Relaxed structures: P3121 Te(10-10) on Cmcm InVO4(010)

3 cells of Te(10-10) on 2 of InVO4(010), with [0001] along [100]; the film is strained by −1.2% and −3.4% in the plane and +3.5% along its normal. The learned potential PET-MAD placed the film on the substrate, for up to three pairs of terminations. DFT then relaxed up to 6 Å on each side of the interface, with the rest of the substrate held and the rest of the film rigid, and the same atoms of each slab alone.

The interface (In20O80Te54V20), relaxed in r2SCAN+rVV10:
174
Lattice="5.7511 0 0 0 13.2416 0 0 0 60.48" pbc="T T F"
O 2.882 3.614 7.845
O 2.884 6.29 7.82
O 2.882 10.235 7.845
O 2.884 12.911 7.82
V 2.873 4.961 8.727
V 2.873 11.582 8.727
O 1.307 4.968 9.746
O 1.307 11.589 9.746
O 4.421 4.967 9.769
O 4.421 11.588 9.769
O 1.34 1.654 10.11
O 4.396 1.655 10.107
In 5.743 3.351 10.059
In 5.741 6.582 10.057
O 1.34 8.275 10.11
O 4.396 8.276 10.107
In 5.743 9.972 10.059
In 5.741 13.203 10.057
V 2.869 1.656 11.066
V 2.869 8.277 11.066
O 2.873 0.321 12.048
O 2.871 2.993 12.047
O 2.873 6.942 12.048
O 2.871 9.613 12.047
O 0.002 3.579 12.164
O 0.001 6.355 12.163
O 0.002 10.2 12.164
O 0.001 12.976 12.163
V 0.001 4.967 13.068
V 0.001 11.588 13.068
O 1.476 4.966 14.02
O 4.275 4.966 14.02
O 1.476 11.586 14.02
O 4.275 11.586 14.02
In 2.876 0 14.204
In 2.876 3.31 14.204
In 2.876 6.621 14.204
In 2.876 9.931 14.204
O 1.476 1.655 14.387
O 4.275 1.655 14.387
O 1.476 8.276 14.387
O 4.275 8.276 14.387
V 0 1.655 15.366
V 0 8.276 15.366
O 0 0.284 16.313
O 0 3.027 16.313
O 2.876 3.594 16.317
O 2.876 6.337 16.317
O 0 6.905 16.313
O 0 9.647 16.313
O 2.876 10.215 16.317
O 2.876 12.958 16.317
V 2.876 4.966 17.264
V 2.876 11.586 17.264
O 1.4 4.966 18.244
O 4.351 4.966 18.244
O 1.4 11.586 18.244
O 4.351 11.586 18.244
In 0 0 18.427
In 0 3.31 18.427
In 0 6.621 18.427
In 0 9.931 18.427
O 1.4 1.655 18.61
O 4.351 1.655 18.61
O 1.4 8.276 18.61
O 4.351 8.276 18.61
V 2.876 1.655 19.589
V 2.876 8.276 19.589
O 2.876 0.284 20.536
O 2.876 3.027 20.536
O 0 3.594 20.541
O 0 6.337 20.541
O 2.876 6.905 20.536
O 2.876 9.647 20.536
O 0 10.215 20.541
O 0 12.958 20.541
V 0 4.966 21.488
V 0 11.586 21.488
O 1.476 4.966 22.467
O 4.275 4.966 22.467
O 1.476 11.586 22.467
O 4.275 11.586 22.467
In 2.876 0 22.65
In 2.876 3.31 22.65
In 2.876 6.621 22.65
In 2.876 9.931 22.65
O 1.476 1.655 22.833
O 4.275 1.655 22.833
O 1.476 8.276 22.833
O 4.275 8.276 22.833
V 0 1.646 23.825
V 5.75 8.284 23.778
O 5.746 6.884 24.661
O 5.736 9.67 24.694
O 0.001 0.267 24.753
O 0.003 3.009 24.761
O 2.886 3.631 24.787
O 2.881 6.323 24.782
O 2.878 10.225 24.796
O 2.875 12.905 24.803
V 2.884 4.976 25.755
V 2.873 11.564 25.772
O 1.359 4.984 26.682
O 4.402 4.991 26.697
In 0.019 6.638 26.751
In 5.734 9.898 26.792
O 1.376 11.553 26.76
O 4.365 11.559 26.778
In 0.007 0.001 26.894
In 0.005 3.302 26.912
O 1.338 8.293 26.945
O 1.338 1.641 27.011
O 4.418 1.637 27.016
O 4.424 8.249 27.041
V 2.874 1.79 27.95
V 2.844 8.147 27.962
O 2.886 3.29 28.585
O 2.768 6.682 28.65
O 2.861 0.642 29.111
O 2.851 9.334 29.081
Te 5.669 4.419 29.984
Te 5.744 0.107 30.183
Te 0.01 8.988 30.375
Te 3.836 11.573 31.29
Te 3.785 2.736 31.363
Te 3.815 7.281 31.467
Te 1.858 4.554 32.119
Te 1.951 0.143 32.301
Te 1.928 9.076 32.483
Te 5.588 2.454 34.179
Te 5.59 6.866 34.189
Te 5.599 11.289 34.179
Te 3.644 0.653 35.265
Te 3.644 5.067 35.265
Te 3.644 9.48 35.265
Te 1.73 2.451 36.322
Te 1.73 6.865 36.322
Te 1.73 11.279 36.322
Te 5.567 0.248 38.21
Te 5.567 4.662 38.21
Te 5.567 9.076 38.21
Te 3.644 2.86 39.27
Te 3.644 7.273 39.27
Te 3.644 11.687 39.27
Te 1.73 0.244 40.327
Te 1.73 4.658 40.327
Te 1.73 9.072 40.327
Te 5.567 2.455 42.215
Te 5.567 6.869 42.215
Te 5.567 11.283 42.215
Te 3.644 0.653 43.276
Te 3.644 5.067 43.276
Te 3.644 9.48 43.276
Te 1.73 2.451 44.333
Te 1.73 6.865 44.333
Te 1.73 11.279 44.333
Te 5.567 0.248 46.221
Te 5.567 4.662 46.221
Te 5.567 9.076 46.221
Te 3.644 2.86 47.281
Te 3.644 7.273 47.281
Te 3.644 11.687 47.281
Te 1.686 0.224 48.333
Te 1.686 4.638 48.333
Te 1.686 9.052 48.333
Te 5.358 2.413 50.331
Te 5.358 6.827 50.331
Te 5.358 11.241 50.331
Te 3.428 0.635 51.478
Te 3.428 5.049 51.478
Te 3.428 9.462 51.478
Te 1.457 2.362 52.441
Te 1.457 6.776 52.441
Te 1.457 11.19 52.441

The strained slab of P3121 Te(10-10) alone (Te54), relaxed in r2SCAN+rVV10:
54
Lattice="5.7511 0 0 0 13.2416 0 0 0 35.84" pbc="T T F"
Te 0.032 0.216 6.804
Te 0.031 4.629 6.804
Te 0.031 9.044 6.805
Te 3.815 2.889 7.791
Te 3.816 7.304 7.793
Te 3.816 11.717 7.793
Te 1.891 0.264 8.876
Te 1.891 4.679 8.876
Te 1.891 9.092 8.877
Te 5.598 2.49 10.86
Te 5.598 6.904 10.86
Te 5.597 11.318 10.86
Te 3.632 0.718 11.912
Te 3.632 5.132 11.912
Te 3.632 9.546 11.912
Te 1.719 2.516 12.969
Te 1.719 6.93 12.969
Te 1.719 11.344 12.969
Te 5.556 0.314 14.857
Te 5.556 4.728 14.857
Te 5.556 9.142 14.857
Te 3.632 2.925 15.918
Te 3.632 7.339 15.918
Te 3.632 11.753 15.918
Te 1.719 0.309 16.974
Te 1.719 4.723 16.974
Te 1.719 9.137 16.974
Te 5.556 2.521 18.862
Te 5.556 6.935 18.862
Te 5.556 11.349 18.862
Te 3.632 0.718 19.923
Te 3.632 5.132 19.923
Te 3.632 9.546 19.923
Te 1.719 2.516 20.98
Te 1.719 6.93 20.98
Te 1.719 11.344 20.98
Te 5.556 0.314 22.868
Te 5.556 4.728 22.868
Te 5.556 9.142 22.868
Te 3.632 2.925 23.928
Te 3.632 7.339 23.928
Te 3.632 11.753 23.928
Te 1.675 0.289 24.98
Te 1.675 4.703 24.98
Te 1.675 9.117 24.98
Te 5.347 2.479 26.978
Te 5.347 6.893 26.978
Te 5.347 11.307 26.978
Te 3.416 0.7 28.125
Te 3.416 5.114 28.125
Te 3.416 9.528 28.125
Te 1.446 2.428 29.088
Te 1.446 6.842 29.088
Te 1.446 11.256 29.088
